Relaxed surfaces of PdTe13Ba2La12 (R-3)

Miller indices refer to the conventional cell with roughly a = 12.2 Å, c = 22.5 Å. A slab's termination, or an adsorbate's site, needn't be the most stable one. Unless it was free, the lattice is the bulk crystal's, which may come from another functional.

A (3-1-24) slab (6 Ba, 36 La, 3 Pd and 39 Te atoms), relaxed in RPBE:
84
Lattice="10.4378 0 0 -4.2213 29.2603 0 0 0 22.8597" pbc="T T F"
Te -1.014 7.336 7.781
Te 3.106 9.276 7.904
Te 7.401 11.468 7.921
Ba 4.143 12.569 7.945
Te -3.104 21.918 7.879
Te 7.301 1.178 8.011
Te 1.01 3.104 8
Te 5.219 5.206 7.973
Te 0.917 13.73 8.012
Te 5.176 15.845 7.964
Te 1.017 23.86 7.976
Te 5.295 25.976 8.041
Ba 2.069 27.143 7.98
Te -1.203 28.257 7.998
Te -1.113 17.777 8.067
La 8.358 4.23 8.344
La 2.101 6.194 8.33
La 6.265 8.314 8.264
La 0.02 10.464 8.278
La 4.108 22.739 8.327
La -2.076 25.035 8.338
La 4.119 2.139 8.412
La 8.284 14.687 8.363
La 2.086 16.951 8.427
La 6.169 18.888 8.379
La 0.08 20.783 8.396
Pd 3.117 19.853 8.535
La 6.185 29.257 8.728
Te 4.116 12.532 11.292
Te 1.969 27.154 11.321
Pd 0 0 11.43
La 7.403 0.967 11.44
La 1.022 3.04 11.418
Te 8.333 4.099 11.439
La 5.268 5.234 11.387
Te 2.161 6.183 11.435
Ba -1.049 7.324 11.382
Te 6.175 8.418 11.351
La 3.06 9.397 11.385
Te -0.022 10.563 11.371
La 7.28 11.537 11.373
La 1 13.649 11.418
Te -2.111 14.63 11.43
La 5.217 15.612 11.442
Te 4.055 23.077 11.425
Te -2.117 25.161 11.421
La 5.194 26.22 11.441
La -1.187 28.294 11.42
Te 4.247 2.107 11.539
La -1.063 17.724 11.486
Te 6.238 18.697 11.489
La 3.157 19.863 11.474
Te 0.042 20.842 11.509
Ba 7.266 21.936 11.478
La 0.948 24.026 11.473
Te 2.101 16.728 11.568
La 0.032 0.003 14.132
Pd 3.099 9.408 14.325
La 4.13 12.309 14.433
La 2.097 27.122 14.448
La 8.293 4.226 14.521
La 2.109 6.521 14.532
La 6.137 8.478 14.464
La 0.047 10.372 14.481
La -2.067 14.573 14.497
La 4.115 23.066 14.53
La -2.142 25.03 14.516
La 6.196 18.796 14.581
La -0.049 20.947 14.596
Te 0.922 3.284 14.819
Te 7.33 11.484 14.792
Te 5.299 15.53 14.848
Te -1.084 28.082 14.849
Te 7.42 1.003 14.861
Ba 4.148 2.117 14.88
Te 5.199 5.401 14.884
Te 1.04 13.415 14.896
Ba 2.074 16.691 14.915
Te -1.185 17.793 14.939
Te 0.998 24.054 14.887
Te 5.207 26.156 14.86
Te 9.321 7.342 14.981
Te 3.111 19.985 14.956
Te 7.231 21.924 15.079

A (3-1-24) slab with H added as an adsorbate (6 Ba, 1 H, 36 La, 3 Pd and 39 Te atoms), relaxed in RPBE with the first 55 atoms held:
85
Lattice="10.4378 0 0 -4.2213 29.2603 0 0 0 22.8597" pbc="T T F"
Te -1.014 7.336 6.531
Te -3.104 21.918 6.629
Te 1.01 3.104 6.75
Te 5.219 5.206 6.723
Te 3.106 9.276 6.654
Te 7.401 11.468 6.671
Ba 4.143 12.569 6.695
Te 5.176 15.845 6.714
Te 1.017 23.86 6.726
Ba 2.069 27.143 6.73
Te -1.203 28.257 6.748
Te 7.301 1.178 6.761
Te 0.917 13.73 6.762
Te -1.113 17.777 6.817
Te 5.295 25.976 6.791
La 6.265 8.314 7.014
La 0.02 10.464 7.028
La 8.358 4.23 7.094
La 2.101 6.194 7.08
La 8.284 14.687 7.113
La 6.169 18.888 7.129
La 0.08 20.783 7.146
La 4.108 22.739 7.077
La -2.076 25.035 7.088
La 4.119 2.139 7.162
La 2.086 16.951 7.177
Pd 3.117 19.853 7.285
La 6.185 29.257 7.478
Te 4.116 12.532 10.042
La 5.268 5.234 10.137
Ba -1.049 7.324 10.132
Te 6.175 8.418 10.101
Te -0.022 10.563 10.121
La 7.28 11.537 10.123
Te 1.969 27.154 10.071
Pd 0 0 10.18
La 7.403 0.967 10.19
La 1.022 3.04 10.168
Te 8.333 4.099 10.189
Te 2.161 6.183 10.185
La 1 13.649 10.168
Te -2.111 14.63 10.18
La 5.217 15.612 10.192
La -1.063 17.724 10.236
Te 6.238 18.697 10.239
La 3.157 19.863 10.224
Ba 7.266 21.936 10.228
Te 4.055 23.077 10.175
La 0.948 24.026 10.223
Te -2.117 25.161 10.171
La 5.194 26.22 10.191
La -1.187 28.294 10.17
Te 4.247 2.107 10.289
Te 2.101 16.728 10.318
Te 0.042 20.842 10.259
La 3.064 9.4 10.155
La -4.206 29.248 12.881
La 6.041 8.518 13.206
Pd 3.161 9.456 13.179
La 4.175 12.332 13.172
La -2.043 14.583 13.246
La 2.087 27.113 13.198
La 8.236 4.196 13.267
La 2.008 6.527 13.319
La 0.136 10.259 13.277
La 6.21 18.801 13.333
La -0.044 20.943 13.347
La 4.109 23.06 13.281
La -2.144 25.029 13.267
Te 7.378 11.486 13.535
Te 7.395 0.985 13.615
Ba 4.12 2.112 13.633
Te 0.886 3.271 13.563
Te 5.142 5.413 13.624
Te 1.055 13.379 13.631
Te 5.327 15.552 13.612
Te 0.993 24.048 13.637
Te 5.2 26.145 13.605
Te -1.094 28.08 13.598
Te 9.196 7.292 13.691
Ba 2.087 16.675 13.663
Te -1.168 17.794 13.686
Te 3.116 19.974 13.7
Te 7.234 21.926 13.83
H 1.781 8.751 14.221

A (3-1-24) slab with H added as an adsorbate (6 Ba, 1 H, 36 La, 3 Pd and 39 Te atoms), relaxed in RPBE with the first 55 atoms held:
85
Lattice="10.4378 0 0 -4.2213 29.2603 0 0 0 22.8597" pbc="T T F"
Te -1.014 7.336 6.531
Te -3.104 21.918 6.629
Te 1.01 3.104 6.75
Te 5.219 5.206 6.723
Te 3.106 9.276 6.654
Te 7.401 11.468 6.671
Ba 4.143 12.569 6.695
Te 5.176 15.845 6.714
Te 1.017 23.86 6.726
Ba 2.069 27.143 6.73
Te -1.203 28.257 6.748
Te 7.301 1.178 6.761
Te 0.917 13.73 6.762
Te -1.113 17.777 6.817
Te 5.295 25.976 6.791
La 6.265 8.314 7.014
La 0.02 10.464 7.028
La 8.358 4.23 7.094
La 2.101 6.194 7.08
La 8.284 14.687 7.113
La 6.169 18.888 7.129
La 0.08 20.783 7.146
La 4.108 22.739 7.077
La -2.076 25.035 7.088
La 4.119 2.139 7.162
La 2.086 16.951 7.177
Pd 3.117 19.853 7.285
La 6.185 29.257 7.478
Te 4.116 12.532 10.042
La 5.268 5.234 10.137
Ba -1.049 7.324 10.132
Te 6.175 8.418 10.101
Te -0.022 10.563 10.121
La 7.28 11.537 10.123
Te 1.969 27.154 10.071
Pd 0 0 10.18
La 7.403 0.967 10.19
La 1.022 3.04 10.168
Te 8.333 4.099 10.189
Te 2.161 6.183 10.185
La 1 13.649 10.168
Te -2.111 14.63 10.18
La 5.217 15.612 10.192
La -1.063 17.724 10.236
Te 6.238 18.697 10.239
La 3.157 19.863 10.224
Ba 7.266 21.936 10.228
Te 4.055 23.077 10.175
La 0.948 24.026 10.223
Te -2.117 25.161 10.171
La 5.194 26.22 10.191
La -1.187 28.294 10.17
Te 4.247 2.107 10.289
Te 2.101 16.728 10.318
Te 0.042 20.842 10.259
La 3.061 9.398 10.152
H 3.977 14.759 11.984
La 0.036 0.008 12.882
Pd 3.065 9.355 13.037
La 4.344 12.866 13.132
La 6.099 8.557 13.209
La 0.115 10.393 13.236
La 2.121 27.147 13.198
La 8.283 4.253 13.271
La 2.081 6.475 13.277
La -1.947 14.646 13.276
La 0.045 20.968 13.345
La 4.164 23.092 13.279
La -2.099 25.061 13.267
La 6.371 18.847 13.376
Te 7.386 11.546 13.532
Te 7.426 1.027 13.612
Ba 4.157 2.146 13.63
Te 0.91 3.28 13.566
Te 5.194 5.448 13.637
Ba 2.343 16.655 13.64
Te -0.974 17.825 13.645
Te 1.044 24.082 13.635
Te 5.235 26.174 13.611
Te -1.064 28.113 13.594
Te 9.308 7.378 13.73
Te 1.123 13.436 13.65
Te 3.218 20.003 13.678
Te -3.126 21.968 13.834
Te 5.661 15.776 14.26
